Relaxed structures from a DFT study of these cases:
- an O vacancy with added H near the interface of amorphous Al2O3 on amorphous InGa3Zn2O8
- an O vacancy near the interface of amorphous Al2O3 on amorphous InGa3Zn2O8

They can include metastable forms and reference structures, such as a clean host or a free molecule. Learned potentials proposed many of the starting structures, and made any amorphous part.

A periodic cell (Al52Ga30HIn10O157Zn20, charge +3), relaxed in r2SCAN:
270
Lattice="11 0 0 0 11 0 0 0 25.3497" pbc="T T T"
Ga 8.276 3.933 0.227
O 7.857 9.388 0.191
O 0.281 9.904 0.281
In 2.478 3.888 0.408
O 5.473 7.126 0.357
Zn 7.496 0.324 0.636
Zn 3.587 0.699 0.706
Ga 5.505 5.237 0.906
Ga 9.575 9.115 0.919
O 8.88 5.528 1.041
Ga 3.423 7.317 0.958
O 3.65 5.446 1.145
O 5.847 3.259 1.165
O 1.52 7.728 1.166
In 10.958 6.202 1.251
O 8.971 2.9 1.603
O 3.008 2.322 1.68
Zn 10.909 2.881 1.724
O 3.288 10.117 1.734
O 0.364 1.008 1.767
Zn 1.445 9.686 1.902
O 8.995 10.579 2.105
O 6.273 0.4 2.165
O 0.744 4.492 2.334
O 9.86 7.816 2.324
Ga 6.071 2.148 2.588
O 6.013 5.593 2.711
Zn 8.262 6.466 2.682
O 3.975 7.822 2.709
O 7.195 8.08 2.869
Ga 10.302 0.375 3.159
Zn 8.672 3.796 3.245
Ga 5.635 7.339 3.361
Ga 3.885 9.924 3.442
In 7.307 10.058 3.423
Ga 2.846 2.047 3.465
O 0.398 9.841 3.616
O 4.676 2.607 3.826
Zn 4.785 4.638 3.83
O 0.95 6.755 3.84
O 7.317 2.526 3.894
Ga 10.701 8.088 3.967
Ga 1.281 4.858 4.069
O 2.898 0.383 4.154
Zn 2.796 7.173 4.212
O 10.071 1.869 4.272
O 8.717 5.367 4.256
O 5.455 9.78 4.386
O 1.783 3.001 4.581
O 3.138 5.275 4.628
O 8.676 10.706 4.898
O 3.001 8.914 4.995
Ga 8.37 1.586 5.144
Zn 1.642 10.338 5.136
O 5.277 7.262 5.181
Ga 5.535 2.545 5.515
O 5.957 4.346 5.552
O 10.089 8.048 5.673
Zn 10.751 2.966 5.843
O 0.562 4.775 5.828
O 6.695 1.21 6.005
Ga 4.635 8.862 5.955
In 7.863 5.089 6.189
O 8.785 2.968 6.424
Zn 4.857 5.865 6.375
In 2.483 3.895 6.509
O 4.115 2.473 6.712
Zn 10.829 6.39 6.652
In 9.207 9.637 6.683
O 0.749 10.279 6.793
O 4.598 10.461 6.984
Ga 6.377 10.877 7.218
O 0.997 2.541 7.435
O 7.183 9.252 7.36
O 9.215 5.857 7.5
O 3.692 5.109 7.701
O 6.349 6.052 7.659
O 1.342 7.098 7.679
Zn 1.545 0.705 7.774
O 4.28 8.106 7.782
O 9.049 0.378 7.925
Ga 0.968 8.819 7.97
Ga 4.507 1.937 8.42
In 8.141 2.264 8.391
O 6.204 1.164 8.599
O 10.171 9.039 8.591
Zn 2.999 6.712 8.701
Ga 3.918 9.832 8.662
In 6.191 7.851 8.804
O 3.212 0.737 8.869
Ga 5.494 4.843 8.922
O 7.18 4.011 9.068
Ga 0.43 2.785 9.232
Zn 8.882 5.118 9.229
O 2.172 9.445 9.183
O 9.703 3.26 9.494
O 4.551 3.301 9.646
Ga 9.762 10.9 9.643
O 0.392 0.887 9.651
O 1.68 4.01 9.815
O 4.79 6.307 9.909
Ga 9.521 7.938 9.938
O 7.78 7.409 10.046
O 5.328 9.707 9.954
O 10.146 6.286 10.348
Zn 2.079 0.093 10.444
Zn 6.522 0.387 10.41
O 8.38 0.98 10.408
Ga 3.132 3.348 10.808
O 2.282 6.957 10.872
O 9.843 9.478 11.044
In 0.813 5.436 11.204
O 2.509 1.775 11.522
In 9.105 2.587 11.634
Zn 7.695 6.235 11.636
Ga 4.184 6.398 11.701
O 2.784 9.99 11.841
O 5.452 1.015 11.868
O 10.962 3.598 11.933
Zn 4.664 10.222 11.948
O 8.198 4.494 12.137
O 3.447 4.668 12.063
Ga 2.152 8.341 12.155
O 5.933 6.764 12.33
O 10.359 1.139 12.678
Ga 1.221 1.522 12.749
Ga 9.81 8.98 12.813
O 8.349 7.919 13.047
O 3.5 7.506 13.144
O 0.515 8.287 13.169
Ga 6.113 1.819 13.352
O 7.916 2.148 13.438
O 0.651 5.619 13.375
Ga 6.533 8.06 13.459
O 5.893 9.805 13.521
Al 0.029 4.018 13.653
O 5.891 3.626 13.763
Al 7.77 4.003 13.79
Zn 4.07 4.195 13.784
O 1.152 0.058 13.99
O 1.244 2.803 14.074
Al 0.659 6.986 14.423
Ga 10.467 0.782 14.496
O 9.539 3.888 14.587
H 8.545 10.133 14.613
O 9.514 10.058 14.622
O 7.474 5.549 14.765
O 3.491 9.496 14.933
O 5.229 1.203 14.965
Al 3.745 7.58 15.011
Al 5.051 10.406 14.979
O 4.171 5.73 15.121
O 5.767 7.585 15.129
O 2.076 6.87 15.409
Al 2.05 10.448 15.39
O 3.275 3.446 15.538
O 10.291 7.165 15.493
Al 5.871 5.701 15.629
Al 8.664 6.426 15.818
Al 1.583 2.564 15.856
Al 2.564 5.159 15.939
O 10.691 1.816 16.01
O 2.428 1.02 16.068
Al 4.753 2.593 16.14
O 8.283 8.245 16.131
O 0.88 4.27 16.158
Al 10.013 8.803 16.247
O 0.657 9.566 16.156
Al 9.884 3.483 16.357
O 5.823 4.031 16.481
O 5.645 9.785 16.522
Al 6.606 8.248 16.694
O 8.088 2.656 16.889
O 8.979 5.027 16.903
O 6.787 6.34 17.125
O 4.051 7.687 17.099
Al 7.355 4.252 17.329
O 2.873 10.164 17.489
O 4.414 1.861 17.695
O 2.718 5.27 17.689
Al 4.351 9.316 17.677
Al 2.754 1.014 17.943
O 1.642 2.521 17.852
Al 1.217 9.536 17.889
Al 7.934 1.34 17.963
O 10.307 3.361 18.196
Al 1.255 4.309 18.25
O 10.231 9.007 18.163
Al 2.954 6.907 18.259
O 6.565 0.466 18.436
O 1.478 7.875 18.355
O 9.448 0.728 18.483
Al 0.025 1.758 18.521
O 0.148 5.657 18.541
O 6.845 8.491 18.455
O 0.943 0.157 18.585
Al 9.512 4.95 18.939
Al 7.285 6.791 18.885
O 7.588 4.567 19.048
O 9.022 6.768 19.038
Al 10.797 7.318 19.011
Al 5.148 1.406 19.295
O 4.665 9.396 19.399
Al 9.558 10.19 19.394
Al 6.431 9.858 19.638
O 3.403 0.823 19.701
O 3.607 6.739 19.888
O 1.893 4.239 20.064
O 6.093 6.282 20.071
O 6.097 2.714 20.163
O 0.505 1.859 20.256
O 8.082 10.14 20.269
Al 1.068 0.135 20.485
Al 6.262 4.519 20.477
O 2.092 9.664 20.511
O 5.685 0.298 20.692
O 9.867 4.674 20.673
O 0.199 7.404 20.727
Al 3.004 5.394 20.838
Al 3.805 10.289 20.773
O 10.538 10.277 20.8
Al 5.053 7.467 20.962
Al 1.345 3.006 21.227
O 6.357 8.706 21.236
O 4.449 4.47 21.34
Al 1.75 8.133 21.526
Al 6.687 1.61 21.571
Al 0.139 5.754 21.588
O 3.694 8.453 21.819
O 8.351 2.326 21.938
O 1.928 6.264 21.944
Al 7.699 9.615 21.933
O 7.256 4.819 21.994
Al 8.927 4.178 22.098
O 2.714 2.427 22.242
O 1.083 0.371 22.277
O 0.512 3.991 22.404
O 3.933 10.944 22.542
Al 4.195 3.29 22.629
Al 10.692 10.19 22.622
O 5.173 6.67 22.746
O 9.167 9.055 22.747
O 7.115 0.115 22.796
O 5.67 2.349 22.849
O 9.846 5.939 22.837
O 0.872 8.813 23.032
Al 2.517 0.833 23.074
Al 6.606 5.813 23.311
Al 4.26 8.044 23.447
Al 9.324 7.446 23.547
Al 5.43 10.908 23.522
Al 8.755 1.715 23.568
O 10.059 0.547 23.918
O 9.314 3.583 23.906
O 7.603 7.155 23.921
O 5.506 9.196 24.028
Al 0.075 3.999 24.079
O 4.094 3.518 24.383
O 2.945 7.994 24.582
O 2.146 0.581 24.733
Al 5.742 2.618 24.749
O 6.618 4.643 24.702
Al 1.107 8.389 24.777
O 7.563 1.978 24.867
O 5.183 0.885 24.963
O 0.941 5.208 24.993
O 10.319 7.712 24.991
Al 6.656 8.237 25.003
O 0.576 2.639 25.1
Al 0.45 0.774 25.272

A periodic cell (Al52Ga30HIn10O157Zn20, charge +3), relaxed in r2SCAN:
270
Lattice="11 0 0 0 11 0 0 0 25.3497" pbc="T T T"
Ga 8.281 3.934 0.235
O 7.861 9.374 0.187
O 0.277 9.892 0.281
In 2.475 3.884 0.429
O 5.475 7.111 0.351
Zn 7.513 0.311 0.662
Zn 3.574 0.693 0.722
Ga 5.506 5.227 0.914
Ga 9.575 9.103 0.924
O 8.884 5.53 1.039
Ga 3.425 7.313 0.954
O 3.651 5.443 1.147
O 5.852 3.25 1.175
O 1.525 7.722 1.157
In 10.963 6.197 1.261
O 8.98 2.899 1.602
O 3.001 2.314 1.694
Zn 10.916 2.869 1.74
O 3.279 10.108 1.742
O 0.355 0.994 1.771
Zn 1.437 9.673 1.91
O 8.992 10.569 2.109
O 6.279 0.392 2.179
O 0.756 4.484 2.334
O 9.862 7.809 2.327
Ga 6.073 2.14 2.601
O 6.015 5.592 2.713
Zn 8.259 6.461 2.688
O 3.975 7.816 2.705
O 7.194 8.079 2.87
Ga 10.296 0.366 3.173
Zn 8.684 3.79 3.252
Ga 5.633 7.34 3.364
In 7.309 10.053 3.447
Ga 2.847 2.046 3.483
Ga 3.877 9.922 3.451
O 0.395 9.834 3.622
O 4.678 2.602 3.832
Zn 4.79 4.636 3.838
O 0.948 6.753 3.83
O 7.325 2.528 3.893
Ga 10.695 8.082 3.98
Ga 1.287 4.857 4.075
O 2.888 0.378 4.163
Zn 2.796 7.173 4.214
O 10.072 1.878 4.265
O 8.721 5.365 4.256
O 5.45 9.776 4.389
O 1.782 3.003 4.592
O 3.14 5.277 4.626
O 8.695 10.71 4.904
O 2.997 8.913 4.998
Ga 8.371 1.589 5.147
O 5.267 7.264 5.18
Zn 1.634 10.33 5.152
Ga 5.533 2.545 5.524
O 5.96 4.345 5.552
O 10.082 8.052 5.685
O 0.566 4.783 5.832
Zn 10.749 2.973 5.85
O 6.691 1.202 5.991
Ga 4.633 8.866 5.964
In 7.862 5.09 6.194
O 8.786 2.963 6.424
Zn 4.856 5.865 6.374
In 2.475 3.901 6.529
O 4.113 2.485 6.716
Zn 10.832 6.397 6.667
In 9.221 9.649 6.712
O 0.724 10.28 6.802
O 4.601 10.471 6.986
Ga 6.381 10.885 7.225
O 7.185 9.257 7.35
O 0.989 2.543 7.439
O 9.222 5.844 7.495
O 6.351 6.066 7.646
O 3.69 5.124 7.705
O 1.343 7.114 7.681
Zn 1.525 0.706 7.789
O 4.279 8.121 7.789
O 9.026 0.378 7.965
Ga 0.954 8.827 7.998
Ga 4.508 1.952 8.423
In 8.148 2.282 8.403
O 6.206 1.18 8.597
O 10.173 9.06 8.643
Zn 3.007 6.733 8.704
Ga 3.917 9.851 8.666
In 6.199 7.86 8.798
O 3.21 0.756 8.866
Ga 5.504 4.859 8.923
O 7.185 4.031 9.05
Ga 0.424 2.803 9.24
Zn 8.886 5.151 9.241
O 2.168 9.476 9.184
O 9.701 3.284 9.488
O 4.56 3.315 9.649
O 0.383 0.905 9.661
Ga 9.75 10.917 9.69
O 1.694 4.029 9.781
O 4.824 6.324 9.909
O 5.336 9.729 9.95
O 7.784 7.411 10.036
Ga 9.517 7.986 10.021
O 10.159 6.32 10.344
Zn 2.082 0.136 10.447
Zn 6.523 0.406 10.409
O 8.371 1.026 10.439
Ga 3.132 3.37 10.799
O 2.323 6.997 10.822
In 0.848 5.48 11.15
O 9.772 9.529 11.109
O 2.506 1.806 11.524
Zn 7.693 6.274 11.644
In 9.122 2.603 11.659
Ga 4.192 6.427 11.694
O 2.801 10.027 11.824
O 5.472 1.03 11.882
O 10.96 3.643 11.872
Zn 4.678 10.228 11.942
O 3.431 4.704 12.041
O 8.178 4.499 12.093
Ga 2.147 8.384 12.108
O 5.924 6.781 12.353
O 10.382 1.186 12.708
Ga 1.244 1.529 12.784
Ga 9.748 9.081 12.928
O 8.358 7.859 13.034
O 3.477 7.539 13.13
O 0.52 8.314 13.088
O 0.755 5.637 13.318
Ga 6.112 1.859 13.351
Ga 6.565 8.084 13.463
O 5.873 9.804 13.505
O 7.913 2.215 13.571
Al 0.072 4.059 13.572
O 5.859 3.672 13.673
Al 7.738 4.062 13.741
Zn 4.032 4.203 13.765
O 1.216 0.1 14.018
O 1.312 2.887 14.029
Al 0.716 7.032 14.326
Ga 10.439 0.659 14.503
O 9.594 4.039 14.542
O 9.576 10.005 14.601
O 7.44 5.553 14.759
O 5.247 1.237 14.994
Al 3.74 7.611 14.984
O 3.517 9.523 14.958
Al 5.084 10.426 14.97
O 4.152 5.751 15.093
O 5.776 7.591 15.139
O 2.074 6.903 15.402
O 10.33 7.181 15.369
Al 2.069 10.463 15.435
O 3.249 3.477 15.559
Al 5.838 5.725 15.611
Al 8.756 6.396 15.672
Al 1.567 2.569 15.808
O 10.708 1.877 15.919
H 7.532 2.215 15.945
Al 2.554 5.198 15.918
Al 9.982 8.867 16.035
O 2.437 1.056 16.105
O 8.301 8.12 16.139
Al 4.686 2.59 16.174
O 0.868 4.293 16.162
O 0.672 9.564 16.166
Al 10.083 3.636 16.282
O 5.812 4.005 16.416
O 5.672 9.808 16.52
Al 6.629 8.263 16.667
O 7.906 2.545 16.779
O 8.96 5.019 16.834
O 4.068 7.705 17.093
O 6.698 6.255 17.2
Al 7.3 4.393 17.295
O 2.841 10.16 17.488
Al 4.343 9.345 17.64
O 4.365 1.88 17.746
O 2.771 5.293 17.673
O 1.581 2.561 17.881
Al 1.168 9.498 17.898
Al 2.7 1.01 17.973
O 10.058 3.241 18.128
Al 7.937 1.43 18.153
O 10.25 8.97 18.191
Al 1.414 4.33 18.33
Al 3.002 6.929 18.267
O 1.483 7.821 18.353
O 6.878 8.52 18.43
O 6.554 0.514 18.479
O 9.438 0.702 18.501
Al 10.982 1.765 18.521
O 0.936 0.169 18.572
O 0.147 5.536 18.558
Al 7.292 6.853 18.877
O 7.606 4.339 19.021
Al 9.491 4.841 18.956
O 9.011 6.662 19.029
Al 10.789 7.251 18.974
Al 5.101 1.391 19.336
O 4.666 9.416 19.361
Al 9.559 10.146 19.392
Al 6.423 9.871 19.631
O 3.351 0.809 19.737
O 3.664 6.708 19.889
O 1.973 4.221 20.095
O 6.155 6.235 20.061
O 6.061 2.673 20.215
O 0.493 1.878 20.253
O 8.075 10.15 20.272
Al 1.075 0.14 20.471
Al 6.284 4.472 20.481
O 2.075 9.637 20.498
O 5.649 0.263 20.716
O 9.873 4.608 20.688
O 0.182 7.359 20.7
Al 3.799 10.243 20.786
O 10.539 10.283 20.798
Al 3.045 5.401 20.884
Al 5.091 7.424 20.966
Al 1.365 2.987 21.245
O 6.379 8.67 21.199
O 4.476 4.463 21.377
Al 1.72 8.123 21.51
Al 6.668 1.567 21.606
Al 0.133 5.733 21.592
O 3.719 8.447 21.789
O 8.337 2.296 21.949
O 1.932 6.277 21.939
Al 7.696 9.597 21.93
O 7.259 4.792 22.002
Al 8.921 4.147 22.112
O 1.089 0.374 22.265
O 2.73 2.411 22.258
O 0.552 3.999 22.413
Al 10.691 10.191 22.615
O 3.922 10.911 22.565
Al 4.206 3.274 22.656
O 5.18 6.66 22.736
O 9.168 9.042 22.736
O 7.097 0.083 22.8
O 9.839 5.926 22.83
O 5.666 2.316 22.882
O 0.867 8.807 23.021
Al 2.518 0.816 23.084
Al 6.61 5.795 23.316
Al 4.258 8.041 23.431
Al 9.325 7.436 23.545
Al 5.419 10.89 23.545
Al 8.762 1.704 23.582
O 10.065 0.534 23.914
O 9.325 3.565 23.902
O 7.603 7.143 23.913
O 5.511 9.175 24.023
Al 0.087 3.986 24.085
O 4.099 3.509 24.405
O 2.945 7.985 24.567
O 2.139 0.564 24.739
O 6.627 4.632 24.707
Al 5.743 2.593 24.774
Al 1.105 8.382 24.773
O 7.566 1.957 24.877
O 5.176 0.864 24.986
O 0.942 5.2 24.999
O 10.322 7.7 24.985
Al 6.66 8.222 25.005
O 0.58 2.626 25.104
Al 0.448 0.761 25.282

A periodic cell (Al52Ga30HIn10O157Zn20, charge +3), relaxed in r2SCAN:
270
Lattice="11 0 0 0 11 0 0 0 25.3497" pbc="T T T"
Ga 8.292 3.93 0.227
O 7.861 9.404 0.193
O 0.28 9.901 0.273
In 2.486 3.898 0.439
O 5.47 7.162 0.35
Zn 7.519 0.338 0.663
Zn 3.609 0.697 0.72
Ga 5.516 5.259 0.91
Ga 3.445 7.343 0.944
Ga 9.574 9.114 0.926
O 8.892 5.524 1.047
O 3.663 5.468 1.131
O 5.86 3.27 1.185
O 1.535 7.73 1.153
In 10.97 6.205 1.271
O 8.99 2.896 1.604
O 3.019 2.319 1.694
Zn 10.922 2.874 1.737
O 3.288 10.117 1.742
O 0.37 0.998 1.778
Zn 1.443 9.687 1.903
O 8.999 10.581 2.114
O 6.28 0.405 2.178
O 0.774 4.482 2.331
O 9.864 7.817 2.327
Ga 6.076 2.153 2.604
O 6.018 5.61 2.712
Zn 8.258 6.465 2.683
O 3.979 7.828 2.71
O 7.205 8.086 2.883
Ga 10.305 0.372 3.176
Zn 8.688 3.793 3.246
Ga 5.638 7.356 3.372
In 7.31 10.063 3.442
Ga 2.852 2.043 3.48
Ga 3.878 9.92 3.452
O 0.401 9.836 3.623
O 4.68 2.607 3.836
Zn 4.795 4.643 3.832
O 0.942 6.75 3.822
O 7.331 2.531 3.896
Ga 10.695 8.086 3.98
Ga 1.29 4.854 4.074
O 2.892 0.377 4.167
Zn 2.791 7.172 4.198
O 10.075 1.875 4.278
O 8.722 5.365 4.254
O 5.452 9.77 4.389
O 1.788 3 4.592
O 3.141 5.279 4.62
O 8.689 10.708 4.908
O 2.994 8.907 4.998
Ga 8.371 1.587 5.151
O 5.275 7.26 5.188
Zn 1.638 10.329 5.156
Ga 5.53 2.545 5.527
O 5.957 4.345 5.551
O 10.086 8.049 5.687
O 0.564 4.779 5.829
Zn 10.743 2.973 5.858
O 6.687 1.199 5.991
Ga 4.628 8.857 5.963
In 7.86 5.087 6.186
O 8.778 2.963 6.432
Zn 4.852 5.861 6.378
In 2.475 3.891 6.521
O 4.111 2.476 6.72
Zn 10.826 6.389 6.668
In 9.217 9.644 6.71
O 0.728 10.27 6.807
O 4.591 10.464 6.985
Ga 6.37 10.879 7.218
O 0.986 2.543 7.447
O 7.182 9.256 7.362
O 9.216 5.833 7.496
O 3.682 5.111 7.702
O 6.345 6.048 7.658
O 1.335 7.102 7.692
Zn 1.515 0.7 7.798
O 4.276 8.11 7.784
O 9.047 0.379 7.949
Ga 0.946 8.817 8.003
Ga 4.499 1.941 8.428
In 8.14 2.269 8.405
O 6.196 1.17 8.595
O 10.161 9.044 8.645
Zn 2.997 6.717 8.7
Ga 3.908 9.837 8.662
In 6.194 7.85 8.801
O 3.202 0.744 8.876
Ga 5.494 4.852 8.934
O 7.173 4.016 9.086
Ga 0.414 2.797 9.243
Zn 8.858 5.154 9.244
O 2.165 9.458 9.19
O 9.69 3.278 9.502
O 4.543 3.31 9.649
O 0.381 0.897 9.663
Ga 9.751 10.895 9.684
O 1.665 4.027 9.819
O 4.785 6.325 9.903
O 5.324 9.709 9.95
O 7.777 7.366 10.034
Ga 9.507 7.962 10.026
Zn 6.511 0.383 10.404
O 8.359 0.993 10.41
O 10.147 6.296 10.362
Zn 2.072 0.119 10.459
Ga 3.12 3.366 10.803
O 2.284 6.973 10.881
O 9.789 9.497 11.112
In 0.81 5.452 11.217
O 2.499 1.805 11.539
In 9.089 2.59 11.632
Zn 7.703 6.249 11.683
Ga 4.168 6.443 11.693
O 2.77 10.003 11.837
O 5.44 1.011 11.865
O 10.942 3.601 11.929
Zn 4.651 10.203 11.925
O 3.443 4.699 12.046
O 8.177 4.487 12.17
Ga 2.114 8.365 12.161
O 5.905 6.738 12.367
O 10.361 1.134 12.65
Ga 1.193 1.555 12.752
Ga 9.737 9.034 12.928
O 8.328 7.847 12.995
O 3.489 7.556 13.15
O 0.5 8.267 13.156
Ga 6.137 1.778 13.341
O 7.922 2.145 13.436
O 0.653 5.594 13.395
Ga 6.55 8.057 13.465
O 5.836 9.774 13.491
Al 10.98 4.015 13.644
Zn 4.121 4.251 13.732
Al 7.759 3.989 13.818
O 5.886 3.564 13.868
O 1.197 0.098 13.981
O 1.205 2.833 14.086
Ga 10.405 0.608 14.432
Al 0.668 6.984 14.412
O 9.529 3.853 14.625
O 9.57 9.956 14.588
O 7.486 5.535 14.8
O 5.289 1.179 14.987
Al 3.745 7.607 14.999
O 3.481 9.527 15.019
Al 5.064 10.391 14.962
O 4.203 5.762 15.096
O 5.777 7.613 15.15
O 2.091 6.871 15.404
Al 2.017 10.48 15.397
O 3.319 3.454 15.476
O 10.305 7.138 15.487
Al 5.891 5.744 15.65
Al 1.637 2.599 15.793
Al 2.633 5.181 15.917
Al 8.701 6.381 15.862
O 10.588 1.683 15.987
O 2.454 1.055 16.08
Al 4.825 2.656 16.05
Al 9.962 8.855 16.078
O 8.284 8.167 16.157
O 0.658 9.599 16.196
O 1.026 4.248 16.276
Al 9.705 3.287 16.364
O 5.796 4.098 16.505
O 5.652 9.826 16.534
Al 6.614 8.265 16.706
O 7.928 2.595 16.772
O 8.966 4.923 16.932
H 9.791 0.528 17.085
O 4.069 7.761 17.097
O 6.786 6.329 17.172
Al 7.309 4.249 17.371
Al 7.637 1.088 17.5
O 2.772 10.259 17.633
O 9.076 0.124 17.651
O 4.505 1.962 17.654
O 2.88 5.313 17.674
Al 4.298 9.398 17.667
Al 2.934 1.108 17.879
O 1.713 2.51 17.936
Al 1.131 9.5 17.937
O 10.089 3.108 18.208
Al 1.463 4.376 18.219
O 10.285 8.848 18.179
Al 3.045 6.947 18.275
O 6.422 0.448 18.442
O 1.528 7.827 18.358
O 0.166 5.511 18.545
O 6.877 8.512 18.461
O 0.419 0.087 18.687
Al 0.222 1.885 18.654
Al 7.322 6.823 18.888
Al 9.501 4.838 18.953
O 9.049 6.664 19.026
Al 10.819 7.22 18.963
O 7.583 4.494 19.083
Al 5.16 1.463 19.331
Al 9.653 10.145 19.277
O 4.661 9.418 19.39
O 3.439 0.873 19.65
Al 6.436 9.889 19.615
O 3.678 6.759 19.903
O 2.006 4.256 20.063
O 6.149 6.308 20.091
O 8.126 10.248 20.144
O 6.049 2.751 20.215
O 0.591 1.882 20.356
Al 6.285 4.544 20.498
O 2.046 9.716 20.471
Al 0.95 0.116 20.585
O 5.699 0.323 20.717
O 9.905 4.617 20.692
O 0.21 7.378 20.687
Al 3.794 10.314 20.757
Al 3.064 5.445 20.883
O 10.431 10.286 20.875
Al 5.106 7.52 20.952
O 6.425 8.763 21.192
Al 1.44 3.072 21.27
O 4.478 4.505 21.413
Al 1.73 8.148 21.505
Al 6.704 1.645 21.566
Al 0.148 5.763 21.598
O 3.701 8.516 21.777
Al 7.777 9.693 21.845
O 8.357 2.356 21.936
O 1.949 6.31 21.942
O 7.259 4.836 22.02
Al 8.925 4.193 22.118
O 1.065 0.336 22.347
O 2.75 2.412 22.27
O 0.6 4.052 22.431
O 3.934 10.963 22.533
Al 4.224 3.287 22.663
O 5.187 6.742 22.726
Al 10.654 10.171 22.692
O 7.19 0.161 22.78
O 9.834 5.951 22.816
O 9.144 9.048 22.76
O 5.682 2.32 22.878
O 0.854 8.791 23.022
Al 2.519 0.822 23.103
Al 6.589 5.836 23.323
Al 4.258 8.115 23.419
Al 5.462 10.963 23.491
Al 8.724 1.687 23.556
Al 9.308 7.442 23.559
O 10.037 0.54 23.944
O 9.336 3.588 23.9
O 7.598 7.154 23.944
O 5.524 9.243 23.995
Al 0.095 3.994 24.093
O 4.106 3.515 24.409
O 2.953 8.031 24.564
O 6.611 4.658 24.71
O 2.157 0.574 24.759
Al 5.75 2.622 24.784
Al 1.11 8.382 24.775
O 7.57 1.998 24.88
O 5.2 0.885 24.971
O 0.944 5.211 25.01
O 10.317 7.71 24.991
Al 6.653 8.272 24.985
O 0.593 2.632 25.103
Al 0.456 0.772 25.287
